Relaxed crystal structures

OsNbO4 (P-421m), relaxed in r2SCAN:
{"group": "P-42_1m", "cell": {"a": 4.867, "c": 5.677}, "sites": [["Os", "2c", 0, 0.5, 0.1046], ["Nb", "2c", 0, 0.5, 0.6479], ["O", "4e", 0.202, 0.702, 0.3703], ["O", "4e", 0.2189, 0.7189, 0.8733]]}

OsNbO4 (C2/m), relaxed in r2SCAN:
{"group": "C2/m", "cell": {"a": 9.629, "b": 5.774, "c": 4.855, "beta": 90.16}, "sites": [["Os", "4g", 0, 0.2223, 0], ["Nb", "4i", 0.2651, 0, 0.4856], ["O", "8j", 0.1454, 0.2443, 0.2997], ["O", "4i", 0.1144, 0, 0.789], ["O", "4i", 0.4061, 0, 0.1871]]}

OsNbO4 (P21212), relaxed in r2SCAN:
{"group": "P2_12_12", "cell": {"a": 4.793, "b": 4.796, "c": 5.731}, "sites": [["Os", "2a", 0, 0, 0.8663], ["Nb", "2b", 0, 0.5, 0.356], ["O", "4c", 0.1527, 0.2479, 0.1122], ["O", "4c", 0.3426, 0.7456, 0.3871]]}

OsNbO4 (Pnc2), relaxed in r2SCAN:
{"group": "Pnc2", "cell": {"a": 4.814, "b": 4.777, "c": 5.693}, "sites": [["Os", "2a", 0, 0, 0.112], ["Nb", "2b", 0.5, 0, 0.8926], ["O", "4c", 0.1574, 0.2491, 0.3584], ["O", "4c", 0.3404, 0.7515, 0.6359]]}

OsNbO4 (P21), relaxed in r2SCAN:
{"group": "P2_1", "cell": {"a": 5.705, "b": 4.863, "c": 5.66, "beta": 121.49}, "sites": [["Os", "2a", 0.2427, 0.994, 0.7663], ["Nb", "2a", 0.7751, 0.0141, 0.7316], ["O", "2a", 0.1177, 0.2122, 0.987], ["O", "2a", 0.8882, 0.7888, 0.518], ["O", "2a", 0.3948, 0.6934, 0.0505], ["O", "2a", 0.6065, 0.3109, 0.4504]]}

OsNbO4 (P21/c), relaxed in r2SCAN:
{"group": "P2_1/n", "cell": {"a": 9.633, "b": 4.76, "c": 5.73, "beta": 88.12}, "sites": [["Os", "4e", 0.1197, -0.01, 0.1189], ["Nb", "4e", 0.3578, 0.006, 0.89], ["O", "4e", 0.9558, 0.2514, 0.1372], ["O", "4e", 0.1943, 0.2576, 0.8679], ["O", "4e", 0.2897, 0.7396, 0.1374], ["O", "4e", 0.4587, 0.2258, 0.1211]]}

OsNbO4 (I41md), relaxed in r2SCAN:
{"group": "I4_1md", "cell": {"a": 6.889, "c": 5.681}, "sites": [["Os", "4a", 0, 0, 0.02], ["Nb", "4a", 0, 0, 0.4842], ["O", "8b", 0, 0.2172, 0.2657], ["O", "8b", 0, 0.2029, 0.7587]]}

OsNbO4 (Pc), relaxed in r2SCAN:
{"group": "Pc", "cell": {"a": 5.708, "b": 4.858, "c": 5.633, "beta": 120.76}, "sites": [["Os", "2a", 0.24, 0.7424, 0.014], ["Nb", "2a", 0.7719, 0.7613, 0.978], ["O", "2a", 0.1072, 0.967, 0.2279], ["O", "2a", 0.8889, 0.5301, 0.7731], ["O", "2a", 0.3947, 0.4463, 0.3085], ["O", "2a", 0.6026, 0.0557, 0.7025]]}

OsNbO4 (I41/a), relaxed in r2SCAN:
{"group": "I4_1/a", "origin": 2, "cell": {"a": 13.73, "c": 5.696}, "sites": [["Os", "16f", 0.1262, 0.1202, 0.2287], ["Nb", "16f", 0.1168, 0.3763, 0.4697], ["O", "16f", 0.0143, 0.1255, 0.0015], ["O", "16f", 0.0274, 0.1241, 0.4955], ["O", "16f", 0.1251, 0.4735, 0.7601], ["O", "16f", 0.1256, 0.4878, 0.2529]]}

OsNbO4 (Pca21), relaxed in r2SCAN:
{"group": "Pca2_1", "cell": {"a": 5.644, "b": 4.811, "c": 9.835}, "sites": [["Nb", "4a", 0.4986, 0.7603, 0.24], ["Os", "4a", 0.2825, 0.7396, 0.0081], ["O", "4a", 0.5456, -0.0077, 0.0785], ["O", "4a", 0.0116, 0.5336, 0.9265], ["O", "4a", 0.2231, 0.9615, 0.3307], ["O", "4a", 0.2562, 0.4923, 0.6749]]}

OsNbO4 (Pca21), relaxed in r2SCAN:
{"group": "Pca2_1", "cell": {"a": 5.684, "b": 4.713, "c": 9.867}, "sites": [["Os", "4a", 0.5017, 0.7571, 0.246], ["Nb", "4a", 0.3068, 0.7385, 0.0126], ["O", "4a", 0.547, 1.005, 0.0784], ["O", "4a", 0.0209, 0.529, 0.9212], ["O", "4a", 0.2298, 0.9714, 0.331], ["O", "4a", 0.2405, 0.4838, 0.6723]]}

OsNbO4 (P21/c), relaxed in r2SCAN:
{"group": "P2_1/c", "cell": {"a": 9.794, "b": 4.849, "c": 5.637, "beta": 91.74}, "sites": [["Os", "4e", 0.1265, 0.0085, 0.3559], ["Nb", "4e", 0.3606, 0.5142, 0.6567], ["O", "4e", 0.0529, 0.1944, 0.6421], ["O", "4e", 0.1951, 0.7173, 0.5748], ["O", "4e", 0.3041, 0.2173, 0.4232], ["O", "4e", 0.4493, 0.6953, 0.357]]}
